Relaxed structures from a DFT study of these cases:
- a single Mo adatom on bare MgO(100)
- a 2-atom Mo cluster on bare MgO(100)
- a 3-atom Mo cluster on bare MgO(100)
- a 4-atom Mo cluster on bare MgO(100)
- a 5-atom Mo cluster on bare MgO(100)
- a 6-atom Mo cluster on bare MgO(100)

They can include metastable forms and reference structures, such as a clean host or a free molecule. Learned potentials proposed many of the starting structures, and made any amorphous part.

A slab (Mg48Mo3O48), relaxed in r2SCAN+rVV10 with the first 32 atoms held:
99
Lattice="11.8655 0 0 0 11.8655 0 0 0 22.7" pbc="T T F"
O 1.465 1.476 2
O 4.431 1.476 2
O 7.398 1.476 2
O 10.364 1.476 2
Mg 2.948 2.96 2.04
Mg 5.915 2.96 2.04
Mg 8.881 2.96 2.04
Mg 11.847 2.96 2.04
O 1.465 4.443 2
O 4.431 4.443 2
O 7.398 4.443 2
O 10.364 4.443 2
Mg 2.948 5.926 2.04
Mg 5.915 5.926 2.04
Mg 8.881 5.926 2.04
Mg 11.847 5.926 2.04
O 1.465 7.409 2
O 4.431 7.409 2
O 7.398 7.409 2
O 10.364 7.409 2
Mg 2.948 8.892 2.04
Mg 5.915 8.892 2.04
Mg 8.881 8.892 2.04
Mg 11.847 8.892 2.04
O 1.465 10.376 2
O 4.431 10.376 2
O 7.398 10.376 2
O 10.364 10.376 2
Mg 2.948 11.859 2.04
Mg 5.915 11.859 2.04
Mg 8.881 11.859 2.04
Mg 11.847 11.859 2.04
Mg 1.456 1.476 4.124
Mg 4.439 1.469 4.111
Mg 7.402 1.474 4.115
Mg 10.365 1.478 4.123
O 2.944 2.966 4.123
O 5.917 2.954 4.109
O 8.877 2.955 4.11
O 11.856 2.969 4.138
Mg 1.462 4.438 4.133
Mg 4.44 4.439 4.117
Mg 7.399 4.44 4.113
Mg 10.359 4.433 4.119
O 5.913 5.926 4.112
O 8.877 5.927 4.105
Mg 1.462 7.408 4.119
Mg 4.439 7.413 4.119
Mg 7.397 7.412 4.113
Mg 10.355 7.417 4.118
O 2.937 8.882 4.129
O 5.915 8.898 4.109
O 8.876 8.9 4.109
O 11.857 8.883 4.138
Mg 1.46 10.378 4.125
Mg 4.438 10.381 4.114
Mg 7.4 10.379 4.116
Mg 10.361 10.38 4.121
O 2.951 11.857 4.115
O 5.917 11.858 4.114
O 8.88 11.859 4.114
O 11.846 11.858 4.117
O 0.003 5.928 4.157
O 2.932 5.928 4.165
O 1.473 1.467 6.226
O 4.443 1.464 6.227
O 7.397 1.476 6.232
O 10.354 1.467 6.231
Mg 2.993 2.9 6.18
Mg 5.93 2.955 6.196
Mg 8.872 2.958 6.2
O 4.461 4.417 6.207
O 7.397 4.443 6.228
O 10.327 4.432 6.186
Mg 5.939 5.926 6.201
Mg 8.858 5.928 6.192
Mg 11.717 5.927 6.247
O 4.457 7.435 6.204
O 7.394 7.41 6.227
O 10.326 7.428 6.184
Mg 2.99 8.946 6.197
Mg 5.927 8.897 6.197
Mg 8.869 8.896 6.199
Mg 11.798 8.935 6.246
O 1.469 10.379 6.23
O 4.44 10.386 6.23
O 7.396 10.377 6.232
O 10.354 10.387 6.231
Mg 2.947 11.858 6.203
Mg 5.921 11.859 6.2
Mg 8.879 11.861 6.204
Mg 11.848 11.861 6.21
Mg 11.803 2.925 6.279
O 1.489 4.38 6.344
Mg 3.079 5.924 6.261
O 1.46 7.464 6.394
Mo 1.532 4.774 8.485
Mo 1.485 6.965 8.486
Mo 11.556 5.703 9.253

A slab (Mg48Mo3O48, net moment 2 μB), relaxed in r2SCAN+rVV10 with the first 32 atoms held:
99
Lattice="11.8655 0 0 0 11.8655 0 0 0 22.7" pbc="T T F"
O 1.465 1.476 2
O 4.431 1.476 2
O 7.398 1.476 2
O 10.364 1.476 2
Mg 2.948 2.96 2.04
Mg 5.915 2.96 2.04
Mg 8.881 2.96 2.04
Mg 11.847 2.96 2.04
O 1.465 4.443 2
O 4.431 4.443 2
O 7.398 4.443 2
O 10.364 4.443 2
Mg 2.948 5.926 2.04
Mg 5.915 5.926 2.04
Mg 8.881 5.926 2.04
Mg 11.847 5.926 2.04
O 1.465 7.409 2
O 4.431 7.409 2
O 7.398 7.409 2
O 10.364 7.409 2
Mg 2.948 8.892 2.04
Mg 5.915 8.892 2.04
Mg 8.881 8.892 2.04
Mg 11.847 8.892 2.04
O 1.465 10.376 2
O 4.431 10.376 2
O 7.398 10.376 2
O 10.364 10.376 2
Mg 2.948 11.859 2.04
Mg 5.915 11.859 2.04
Mg 8.881 11.859 2.04
Mg 11.847 11.859 2.04
O 2.957 0.002 4.138
O 5.908 0.001 4.129
Mg 1.455 1.466 4.117
Mg 4.43 1.474 4.124
Mg 7.406 1.474 4.12
Mg 10.365 1.473 4.113
O 8.88 2.96 4.111
O 11.843 2.959 4.103
Mg 4.43 4.446 4.128
Mg 7.407 4.445 4.12
Mg 10.365 4.446 4.113
Mg 1.456 4.453 4.117
O 2.958 5.918 4.138
O 5.909 5.92 4.127
O 8.882 5.932 4.11
O 11.843 5.933 4.11
Mg 1.463 7.41 4.125
Mg 4.424 7.41 4.127
Mg 7.406 7.416 4.113
Mg 10.367 7.411 4.116
O 2.947 8.892 4.12
O 5.917 8.893 4.117
O 8.883 8.892 4.114
O 11.846 8.892 4.115
Mg 1.462 10.374 4.124
Mg 4.424 10.375 4.128
Mg 7.406 10.369 4.114
Mg 10.367 10.373 4.116
O 8.881 11.852 4.11
O 11.842 11.851 4.112
O 2.971 2.96 4.16
O 5.897 2.959 4.166
O 1.424 1.462 6.183
O 7.428 1.451 6.204
O 10.36 1.476 6.227
Mg 2.82 2.957 6.231
Mg 8.905 2.959 6.202
Mg 11.824 2.958 6.191
O 10.361 4.443 6.228
O 1.425 4.455 6.183
O 7.429 4.469 6.204
Mg 8.896 5.93 6.197
Mg 11.837 5.928 6.203
Mg 5.963 5.981 6.186
O 1.454 7.42 6.233
O 4.439 7.417 6.235
O 7.409 7.421 6.231
O 10.363 7.41 6.233
Mg 2.947 8.892 6.214
Mg 5.914 8.893 6.205
Mg 8.889 8.893 6.201
Mg 11.845 8.892 6.206
O 1.454 10.364 6.232
O 4.438 10.37 6.236
O 7.408 10.364 6.231
O 10.363 10.375 6.233
Mg 5.961 11.805 6.19
Mg 8.896 11.855 6.196
Mg 11.837 11.857 6.206
Mg 6.049 2.959 6.284
Mg 2.898 5.964 6.273
Mg 2.896 11.821 6.27
O 4.435 1.413 6.376
O 4.442 4.508 6.373
Mo 4.437 1.853 8.493
Mo 4.446 4.068 8.489
Mo 2.654 2.971 9.192

A slab (Mg48Mo3O48), relaxed in r2SCAN+rVV10 with the first 32 atoms held:
99
Lattice="11.8655 0 0 0 11.8655 0 0 0 22.7" pbc="T T F"
O 1.465 1.476 2
O 4.431 1.476 2
O 7.398 1.476 2
O 10.364 1.476 2
Mg 2.948 2.96 2.04
Mg 5.915 2.96 2.04
Mg 8.881 2.96 2.04
Mg 11.847 2.96 2.04
O 1.465 4.443 2
O 4.431 4.443 2
O 7.398 4.443 2
O 10.364 4.443 2
Mg 2.948 5.926 2.04
Mg 5.915 5.926 2.04
Mg 8.881 5.926 2.04
Mg 11.847 5.926 2.04
O 1.465 7.409 2
O 4.431 7.409 2
O 7.398 7.409 2
O 10.364 7.409 2
Mg 2.948 8.892 2.04
Mg 5.915 8.892 2.04
Mg 8.881 8.892 2.04
Mg 11.847 8.892 2.04
O 1.465 10.376 2
O 4.431 10.376 2
O 7.398 10.376 2
O 10.364 10.376 2
Mg 2.948 11.859 2.04
Mg 5.915 11.859 2.04
Mg 8.881 11.859 2.04
Mg 11.847 11.859 2.04
O 2.94 0.001 4.124
Mg 1.467 1.488 4.108
Mg 4.431 1.475 4.125
Mg 7.393 1.474 4.126
Mg 10.348 1.493 4.137
O 2.935 2.946 4.136
O 5.904 2.964 4.113
O 8.871 2.97 4.109
Mg 1.459 4.439 4.133
Mg 4.428 4.444 4.119
Mg 10.366 4.448 4.126
Mg 7.386 4.454 4.109
O 2.951 5.92 4.114
O 5.912 5.928 4.114
O 8.877 5.937 4.113
O 11.848 5.928 4.117
Mg 1.471 7.397 4.116
Mg 4.436 7.404 4.114
Mg 7.397 7.412 4.12
Mg 10.365 7.41 4.125
O 2.962 8.878 4.1
O 5.921 8.89 4.114
O 8.895 8.905 4.136
O 11.839 8.901 4.124
Mg 1.492 10.349 4.097
Mg 4.443 10.369 4.115
Mg 7.401 10.381 4.133
Mg 10.352 10.374 4.109
O 5.912 11.858 4.117
O 11.844 11.862 4.134
O 11.853 2.943 4.154
O 8.897 11.853 4.155
O 1.516 10.325 6.146
Mg 0.067 11.774 6.119
O 4.42 1.472 6.237
O 7.357 1.502 6.214
O 10.282 1.558 6.237
Mg 2.968 2.981 6.225
Mg 5.9 2.963 6.202
Mg 8.818 3.022 6.17
O 4.431 4.444 6.236
O 1.477 4.45 6.223
O 7.379 4.462 6.223
O 10.339 4.484 6.214
Mg 2.951 5.923 6.204
Mg 5.911 5.929 6.202
Mg 8.877 5.941 6.202
Mg 11.845 5.931 6.212
O 1.477 7.393 6.227
O 4.436 7.404 6.229
O 7.397 7.41 6.236
O 10.368 7.421 6.237
Mg 0.033 8.846 6.218
Mg 2.969 8.872 6.191
Mg 5.917 8.89 6.204
Mg 8.86 8.872 6.225
O 4.448 10.363 6.227
O 7.39 10.363 6.223
Mg 2.994 11.807 6.218
Mg 5.909 11.861 6.211
Mg 8.793 0.01 6.342
Mg 11.831 3.047 6.342
O 1.495 1.431 6.4
O 10.409 10.346 6.4
Mo 10.446 1.394 8.446
Mo 0.721 1.054 8.516
Mo 10.787 11.119 8.516

A slab (Mg48Mo3O48, net moment 4 μB), relaxed in r2SCAN+rVV10 with the first 32 atoms held:
99
Lattice="11.8655 0 0 0 11.8655 0 0 0 22.7" pbc="T T F"
O 1.465 1.476 2
O 4.431 1.476 2
O 7.398 1.476 2
O 10.364 1.476 2
Mg 2.948 2.96 2.04
Mg 5.915 2.96 2.04
Mg 8.881 2.96 2.04
Mg 11.847 2.96 2.04
O 1.465 4.443 2
O 4.431 4.443 2
O 7.398 4.443 2
O 10.364 4.443 2
Mg 2.948 5.926 2.04
Mg 5.915 5.926 2.04
Mg 8.881 5.926 2.04
Mg 11.847 5.926 2.04
O 1.465 7.409 2
O 4.431 7.409 2
O 7.398 7.409 2
O 10.364 7.409 2
Mg 2.948 8.892 2.04
Mg 5.915 8.892 2.04
Mg 8.881 8.892 2.04
Mg 11.847 8.892 2.04
O 1.465 10.376 2
O 4.431 10.376 2
O 7.398 10.376 2
O 10.364 10.376 2
Mg 2.948 11.859 2.04
Mg 5.915 11.859 2.04
Mg 8.881 11.859 2.04
Mg 11.847 11.859 2.04
Mg 1.461 1.478 4.124
Mg 4.439 1.484 4.114
Mg 7.399 1.478 4.118
Mg 10.36 1.477 4.123
O 2.949 2.961 4.119
O 5.915 2.96 4.115
O 8.879 2.958 4.116
O 11.846 2.961 4.119
Mg 1.466 4.444 4.13
Mg 4.434 4.442 4.121
Mg 7.397 4.439 4.115
Mg 10.358 4.436 4.118
O 2.938 5.936 4.14
O 5.917 5.919 4.109
O 8.878 5.918 4.109
O 11.856 5.935 4.136
Mg 1.467 7.409 4.12
Mg 4.441 7.401 4.118
Mg 7.397 7.406 4.113
Mg 10.352 7.402 4.114
O 5.915 8.895 4.111
O 8.879 8.892 4.109
Mg 1.466 10.376 4.128
Mg 4.441 10.38 4.118
Mg 7.399 10.378 4.116
Mg 10.355 10.384 4.115
O 2.945 11.854 4.125
O 5.915 11.863 4.114
O 8.878 11.864 4.113
O 11.855 11.851 4.136
O 2.935 8.89 4.153
O 11.863 8.89 4.153
Mg 2.991 0.046 6.19
Mg 11.808 0.032 6.249
O 1.469 1.482 6.233
O 4.44 1.487 6.23
O 7.396 1.477 6.234
O 10.356 1.485 6.232
Mg 2.948 2.964 6.208
Mg 5.919 2.96 6.204
Mg 8.876 2.957 6.206
Mg 11.846 2.957 6.21
O 1.461 4.442 6.238
O 4.441 4.433 6.234
O 7.397 4.441 6.232
O 10.352 4.43 6.232
Mg 5.926 5.923 6.199
Mg 8.866 5.921 6.197
Mg 11.793 5.877 6.223
O 4.469 7.395 6.19
O 7.397 7.406 6.226
O 10.329 7.387 6.187
Mg 3.082 8.885 6.241
Mg 5.94 8.89 6.201
Mg 8.853 8.888 6.204
Mg 11.717 8.885 6.229
O 4.454 10.394 6.222
O 7.394 10.375 6.226
O 10.33 10.388 6.196
Mg 5.928 11.862 6.203
Mg 8.868 11.862 6.214
Mg 2.996 5.886 6.251
O 1.497 10.422 6.315
O 1.454 7.381 6.36
Mo 1.471 7.797 8.432
Mo 1.413 9.948 8.44
Mo 11.139 9.599 9.204

A slab (Mg48Mo3O48, net moment 2 μB), relaxed in PBEsol with the first 32 atoms held:
99
Lattice="11.8655 0 0 0 11.8655 0 0 0 22.7" pbc="T T F"
O 1.465 1.476 2
O 4.431 1.476 2
O 7.398 1.476 2
O 10.364 1.476 2
Mg 2.948 2.96 2.04
Mg 5.915 2.96 2.04
Mg 8.881 2.96 2.04
Mg 11.847 2.96 2.04
O 1.465 4.443 2
O 4.431 4.443 2
O 7.398 4.443 2
O 10.364 4.443 2
Mg 2.948 5.926 2.04
Mg 5.915 5.926 2.04
Mg 8.881 5.926 2.04
Mg 11.847 5.926 2.04
O 1.465 7.409 2
O 4.431 7.409 2
O 7.398 7.409 2
O 10.364 7.409 2
Mg 2.948 8.892 2.04
Mg 5.915 8.892 2.04
Mg 8.881 8.892 2.04
Mg 11.847 8.892 2.04
O 1.465 10.376 2
O 4.431 10.376 2
O 7.398 10.376 2
O 10.364 10.376 2
Mg 2.948 11.859 2.04
Mg 5.915 11.859 2.04
Mg 8.881 11.859 2.04
Mg 11.847 11.859 2.04
O 5.907 0.002 4.144
Mg 1.456 1.466 4.131
Mg 4.429 1.474 4.135
Mg 7.406 1.474 4.135
Mg 10.365 1.474 4.126
O 8.879 2.96 4.125
O 11.844 2.96 4.116
Mg 4.43 4.446 4.136
Mg 7.406 4.445 4.136
Mg 10.365 4.446 4.127
Mg 1.456 4.453 4.132
O 5.907 5.918 4.143
O 8.882 5.932 4.123
O 11.843 5.934 4.122
Mg 1.463 7.41 4.139
Mg 4.424 7.409 4.143
Mg 7.406 7.416 4.127
Mg 10.367 7.412 4.128
O 2.947 8.892 4.134
O 5.916 8.892 4.13
O 8.883 8.892 4.126
O 11.847 8.892 4.128
Mg 1.463 10.374 4.138
Mg 4.424 10.375 4.143
Mg 7.406 10.369 4.127
Mg 10.367 10.373 4.128
O 8.882 11.853 4.123
O 11.843 11.851 4.122
O 2.958 0.003 4.154
O 2.972 2.959 4.176
O 5.895 2.959 4.185
O 2.958 5.917 4.154
O 7.43 1.449 6.234
O 1.422 1.46 6.207
Mg 8.907 2.96 6.227
Mg 11.824 2.959 6.218
O 1.423 4.459 6.208
O 7.431 4.47 6.234
Mg 8.898 5.931 6.221
Mg 11.835 5.93 6.226
Mg 5.965 5.983 6.217
Mg 2.947 8.892 6.238
Mg 5.915 8.893 6.229
Mg 8.889 8.892 6.224
Mg 11.844 8.892 6.23
Mg 5.965 11.803 6.218
Mg 8.897 11.854 6.221
Mg 11.835 11.855 6.226
O 10.362 1.475 6.255
Mg 2.817 2.959 6.261
Mg 6.056 2.96 6.314
O 10.362 4.444 6.255
Mg 2.895 5.966 6.305
O 1.453 7.421 6.263
O 4.438 7.416 6.266
O 7.41 7.422 6.259
O 10.363 7.411 6.261
O 1.452 10.363 6.263
O 4.438 10.369 6.266
O 7.41 10.363 6.26
O 10.363 10.374 6.261
Mg 2.894 11.819 6.303
O 4.437 1.409 6.418
O 4.44 4.511 6.415
Mo 4.45 1.848 8.501
Mo 4.453 4.074 8.498
Mo 2.667 2.964 9.198

A slab (Mg48Mo3O48, net moment 2 μB), relaxed in rev-vdW-DF2 with the first 32 atoms held:
99
Lattice="11.8655 0 0 0 11.8655 0 0 0 22.7" pbc="T T F"
O 1.465 1.476 2
O 4.431 1.476 2
O 7.398 1.476 2
O 10.364 1.476 2
Mg 2.948 2.96 2.04
Mg 5.915 2.96 2.04
Mg 8.881 2.96 2.04
Mg 11.847 2.96 2.04
O 1.465 4.443 2
O 4.431 4.443 2
O 7.398 4.443 2
O 10.364 4.443 2
Mg 2.948 5.926 2.04
Mg 5.915 5.926 2.04
Mg 8.881 5.926 2.04
Mg 11.847 5.926 2.04
O 1.465 7.409 2
O 4.431 7.409 2
O 7.398 7.409 2
O 10.364 7.409 2
Mg 2.948 8.892 2.04
Mg 5.915 8.892 2.04
Mg 8.881 8.892 2.04
Mg 11.847 8.892 2.04
O 1.465 10.376 2
O 4.431 10.376 2
O 7.398 10.376 2
O 10.364 10.376 2
Mg 2.948 11.859 2.04
Mg 5.915 11.859 2.04
Mg 8.881 11.859 2.04
Mg 11.847 11.859 2.04
Mg 1.457 1.467 4.148
Mg 10.365 1.474 4.142
O 8.88 2.96 4.141
O 11.844 2.96 4.133
Mg 10.365 4.446 4.143
Mg 1.457 4.452 4.148
O 8.882 5.931 4.14
O 11.844 5.933 4.139
Mg 7.405 7.415 4.143
Mg 10.367 7.412 4.145
O 5.916 8.892 4.147
O 8.883 8.892 4.144
O 11.847 8.892 4.146
Mg 7.405 10.37 4.143
Mg 10.367 10.373 4.145
O 8.881 11.853 4.14
O 11.843 11.852 4.139
O 2.959 0.002 4.169
O 5.906 0.002 4.162
Mg 4.429 1.474 4.151
Mg 7.405 1.475 4.152
O 2.972 2.959 4.193
O 5.894 2.959 4.201
Mg 4.429 4.445 4.153
Mg 7.406 4.444 4.152
O 2.959 5.917 4.169
O 5.907 5.918 4.161
Mg 1.464 7.41 4.154
Mg 4.425 7.41 4.158
O 2.947 8.892 4.15
Mg 1.463 10.374 4.154
Mg 4.425 10.375 4.158
O 1.429 1.461 6.236
O 1.43 4.457 6.238
O 7.425 1.452 6.262
O 10.362 1.476 6.285
Mg 2.826 2.958 6.298
Mg 6.045 2.96 6.347
Mg 8.905 2.96 6.264
Mg 11.826 2.959 6.253
O 10.363 4.444 6.285
O 7.425 4.467 6.262
Mg 8.896 5.93 6.259
Mg 11.836 5.929 6.263
Mg 2.899 5.964 6.334
Mg 5.962 5.979 6.25
O 1.454 7.42 6.293
O 4.437 7.414 6.294
O 7.409 7.421 6.289
O 10.363 7.41 6.291
Mg 2.948 8.892 6.275
Mg 5.915 8.893 6.266
Mg 8.889 8.892 6.262
Mg 11.845 8.892 6.268
O 1.454 10.364 6.292
O 4.437 10.372 6.294
O 7.409 10.364 6.289
O 10.363 10.374 6.291
Mg 2.898 11.82 6.332
Mg 5.961 11.806 6.251
Mg 8.896 11.855 6.259
Mg 11.836 11.856 6.263
O 4.436 1.419 6.456
O 4.439 4.502 6.453
Mo 4.444 1.845 8.582
Mo 4.449 4.08 8.579
Mo 2.649 2.969 9.286

A slab (Mg48Mo4O48), relaxed in r2SCAN+rVV10 with the first 32 atoms held:
100
Lattice="11.8655 0 0 0 11.8655 0 0 0 22.7" pbc="T T F"
O 1.465 1.476 2
O 4.431 1.476 2
O 7.398 1.476 2
O 10.364 1.476 2
Mg 2.948 2.96 2.04
Mg 5.915 2.96 2.04
Mg 8.881 2.96 2.04
Mg 11.847 2.96 2.04
O 1.465 4.443 2
O 4.431 4.443 2
O 7.398 4.443 2
O 10.364 4.443 2
Mg 2.948 5.926 2.04
Mg 5.915 5.926 2.04
Mg 8.881 5.926 2.04
Mg 11.847 5.926 2.04
O 1.465 7.409 2
O 4.431 7.409 2
O 7.398 7.409 2
O 10.364 7.409 2
Mg 2.948 8.892 2.04
Mg 5.915 8.892 2.04
Mg 8.881 8.892 2.04
Mg 11.847 8.892 2.04
O 1.465 10.376 2
O 4.431 10.376 2
O 7.398 10.376 2
O 10.364 10.376 2
Mg 2.948 11.859 2.04
Mg 5.915 11.859 2.04
Mg 8.881 11.859 2.04
Mg 11.847 11.859 2.04
O 8.867 0.007 4.098
Mg 1.461 1.474 4.122
Mg 4.436 1.477 4.111
Mg 7.395 1.479 4.11
Mg 10.361 1.481 4.116
O 2.953 2.955 4.111
O 5.916 2.958 4.11
O 8.878 2.963 4.111
O 11.847 2.961 4.114
Mg 1.468 4.433 4.119
Mg 4.442 4.431 4.107
Mg 7.397 4.438 4.112
Mg 10.363 4.439 4.122
O 2.952 5.922 4.116
O 5.92 5.921 4.111
O 8.888 5.931 4.125
Mg 1.472 7.402 4.136
Mg 4.441 7.406 4.119
Mg 7.4 7.414 4.122
Mg 10.357 7.407 4.125
O 5.913 8.892 4.114
O 8.884 8.885 4.125
Mg 1.467 10.383 4.124
Mg 4.435 10.377 4.121
Mg 7.393 10.379 4.116
Mg 10.343 10.397 4.104
O 2.943 11.852 4.125
O 5.911 11.862 4.111
O 11.854 11.856 4.125
O 11.849 5.941 4.152
O 2.934 8.891 4.152
O 11.855 8.884 4.171
O 10.307 10.433 6.135
Mg 2.984 0.036 6.2
Mg 8.861 0.013 6.185
O 1.466 1.479 6.225
O 4.439 1.482 6.225
O 7.393 1.481 6.225
O 10.351 1.495 6.226
Mg 2.951 2.946 6.2
Mg 11.848 2.949 6.207
Mg 5.919 2.955 6.198
Mg 8.878 2.957 6.2
O 1.487 4.411 6.218
O 4.449 4.425 6.223
O 7.392 4.436 6.225
O 10.353 4.429 6.213
Mg 3.016 5.858 6.175
Mg 5.928 5.923 6.2
Mg 8.838 5.89 6.2
O 4.463 7.387 6.218
O 7.396 7.408 6.225
Mg 5.926 8.891 6.207
Mg 11.732 9.008 6.223
O 4.445 10.387 6.212
O 7.379 10.389 6.226
Mg 5.917 11.862 6.2
Mg 11.799 0.048 6.258
Mg 11.86 5.823 6.265
O 1.561 7.313 6.302
O 10.307 7.402 6.321
Mg 3.051 8.88 6.264
Mg 8.827 8.941 6.258
O 1.472 10.432 6.321
Mo 1.172 7.702 8.379
Mo 10.763 7.492 8.473
Mo 1.382 9.975 8.473
Mo 11.169 9.568 9.263

A slab (Mg48Mo4O48), relaxed in r2SCAN+rVV10 with the first 32 atoms held:
100
Lattice="11.8655 0 0 0 11.8655 0 0 0 22.7" pbc="T T F"
O 1.465 1.476 2
O 4.431 1.476 2
O 7.398 1.476 2
O 10.364 1.476 2
Mg 2.948 2.96 2.04
Mg 5.915 2.96 2.04
Mg 8.881 2.96 2.04
Mg 11.847 2.96 2.04
O 1.465 4.443 2
O 4.431 4.443 2
O 7.398 4.443 2
O 10.364 4.443 2
Mg 2.948 5.926 2.04
Mg 5.915 5.926 2.04
Mg 8.881 5.926 2.04
Mg 11.847 5.926 2.04
O 1.465 7.409 2
O 4.431 7.409 2
O 7.398 7.409 2
O 10.364 7.409 2
Mg 2.948 8.892 2.04
Mg 5.915 8.892 2.04
Mg 8.881 8.892 2.04
Mg 11.847 8.892 2.04
O 1.465 10.376 2
O 4.431 10.376 2
O 7.398 10.376 2
O 10.364 10.376 2
Mg 2.948 11.859 2.04
Mg 5.915 11.859 2.04
Mg 8.881 11.859 2.04
Mg 11.847 11.859 2.04
Mg 1.468 1.475 4.127
Mg 4.431 1.47 4.121
Mg 7.406 1.468 4.109
Mg 10.362 1.474 4.113
O 2.947 2.976 4.145
O 5.919 2.956 4.113
O 8.885 2.955 4.11
O 11.853 2.966 4.127
Mg 1.449 4.426 4.117
Mg 4.452 4.422 4.118
Mg 7.405 4.443 4.122
Mg 10.362 4.445 4.126
O 2.947 5.927 4.134
O 5.898 5.927 4.146
O 8.881 5.926 4.114
O 11.863 5.925 4.145
Mg 1.443 7.431 4.112
Mg 4.448 7.425 4.118
Mg 7.399 7.406 4.127
Mg 10.357 7.408 4.123
O 2.95 8.877 4.145
O 5.909 8.887 4.127
O 8.878 8.897 4.11
O 11.843 8.896 4.115
Mg 1.466 10.383 4.122
Mg 4.429 10.377 4.126
Mg 7.4 10.378 4.113
Mg 10.356 10.384 4.11
O 2.948 11.859 4.114
O 5.919 11.855 4.11
O 8.881 11.859 4.11
O 11.843 11.862 4.11
Mg 2.939 5.933 6.096
Mg 11.844 0 6.203
O 1.456 1.467 6.222
O 4.452 1.45 6.212
O 7.411 1.463 6.224
O 10.359 1.472 6.227
Mg 5.967 2.907 6.184
Mg 11.812 2.925 6.211
Mg 8.887 2.956 6.203
O 7.424 4.422 6.212
O 10.354 4.433 6.223
Mg 8.879 5.925 6.212
O 7.407 7.419 6.222
O 10.338 7.429 6.213
Mg 5.949 8.927 6.211
Mg 8.874 8.896 6.204
Mg 11.793 8.947 6.183
O 1.445 10.402 6.213
O 4.441 10.386 6.223
O 7.403 10.38 6.227
O 10.351 10.388 6.224
Mg 2.95 11.861 6.212
Mg 5.918 11.853 6.203
Mg 8.881 11.859 6.201
Mg 2.964 2.873 6.303
O 1.436 4.416 6.332
O 4.49 4.383 6.257
Mg 6.002 5.91 6.303
Mg 11.755 5.936 6.303
O 4.459 7.438 6.333
O 1.408 7.466 6.26
Mg 2.938 8.985 6.303
Mo 1.988 4.963 8.442
Mo 3.913 6.886 8.44
Mo 4.223 4.653 8.453
Mo 1.678 7.196 8.458

A slab (Mg48Mo4O48), relaxed in r2SCAN+rVV10 with the first 32 atoms held:
100
Lattice="11.8655 0 0 0 11.8655 0 0 0 22.7" pbc="T T F"
O 1.465 1.476 2
O 4.431 1.476 2
O 7.398 1.476 2
O 10.364 1.476 2
Mg 2.948 2.96 2.04
Mg 5.915 2.96 2.04
Mg 8.881 2.96 2.04
Mg 11.847 2.96 2.04
O 1.465 4.443 2
O 4.431 4.443 2
O 7.398 4.443 2
O 10.364 4.443 2
Mg 2.948 5.926 2.04
Mg 5.915 5.926 2.04
Mg 8.881 5.926 2.04
Mg 11.847 5.926 2.04
O 1.465 7.409 2
O 4.431 7.409 2
O 7.398 7.409 2
O 10.364 7.409 2
Mg 2.948 8.892 2.04
Mg 5.915 8.892 2.04
Mg 8.881 8.892 2.04
Mg 11.847 8.892 2.04
O 1.465 10.376 2
O 4.431 10.376 2
O 7.398 10.376 2
O 10.364 10.376 2
Mg 2.948 11.859 2.04
Mg 5.915 11.859 2.04
Mg 8.881 11.859 2.04
Mg 11.847 11.859 2.04
Mg 1.464 1.484 4.129
Mg 4.44 1.481 4.12
Mg 7.398 1.477 4.117
Mg 10.356 1.487 4.123
O 2.948 2.957 4.122
O 5.917 2.965 4.114
O 8.877 2.966 4.114
O 11.853 2.951 4.144
Mg 1.457 4.444 4.128
Mg 7.4 4.446 4.116
Mg 10.365 4.443 4.127
Mg 4.441 4.453 4.11
O 2.952 5.926 4.115
O 5.918 5.927 4.114
O 8.88 5.925 4.119
O 11.844 5.925 4.119
Mg 1.459 7.405 4.124
Mg 4.439 7.403 4.113
Mg 7.4 7.408 4.118
Mg 10.361 7.406 4.123
O 2.945 8.897 4.126
O 5.914 8.889 4.115
O 8.875 8.885 4.112
O 11.854 8.896 4.132
Mg 1.461 10.37 4.133
Mg 4.438 10.371 4.122
Mg 7.398 10.373 4.117
Mg 10.355 10.365 4.119
O 5.911 11.858 4.118
O 8.877 11.86 4.111
O 0.001 11.863 4.169
O 2.933 11.858 4.163
O 4.458 1.5 6.217
O 7.393 1.477 6.235
O 10.312 1.49 6.209
Mg 3.003 3.032 6.179
Mg 5.929 2.965 6.202
Mg 8.864 2.967 6.198
O 7.397 4.444 6.236
O 1.475 4.459 6.229
O 4.446 4.458 6.229
O 10.352 4.454 6.241
Mg 2.947 5.929 6.207
Mg 5.921 5.928 6.204
Mg 8.879 5.927 6.209
Mg 11.85 5.926 6.215
O 1.469 7.396 6.23
O 4.441 7.399 6.231
O 7.397 7.408 6.237
O 10.355 7.397 6.236
Mg 2.987 8.829 6.187
Mg 5.926 8.888 6.207
Mg 8.872 8.889 6.206
O 4.447 10.356 6.227
O 7.391 10.373 6.231
O 10.331 10.356 6.181
Mg 8.851 11.849 6.207
Mg 5.935 11.86 6.211
Mg 11.702 11.859 6.249
O 1.521 1.566 6.332
Mg 11.807 3.01 6.3
Mg 11.804 8.844 6.253
Mg 3.069 11.861 6.254
O 1.483 10.282 6.356
Mo 1.449 1.182 8.41
Mo 1.344 10.852 8.478
Mo 11.226 0.894 9.236
Mo 11.772 10.914 10.234
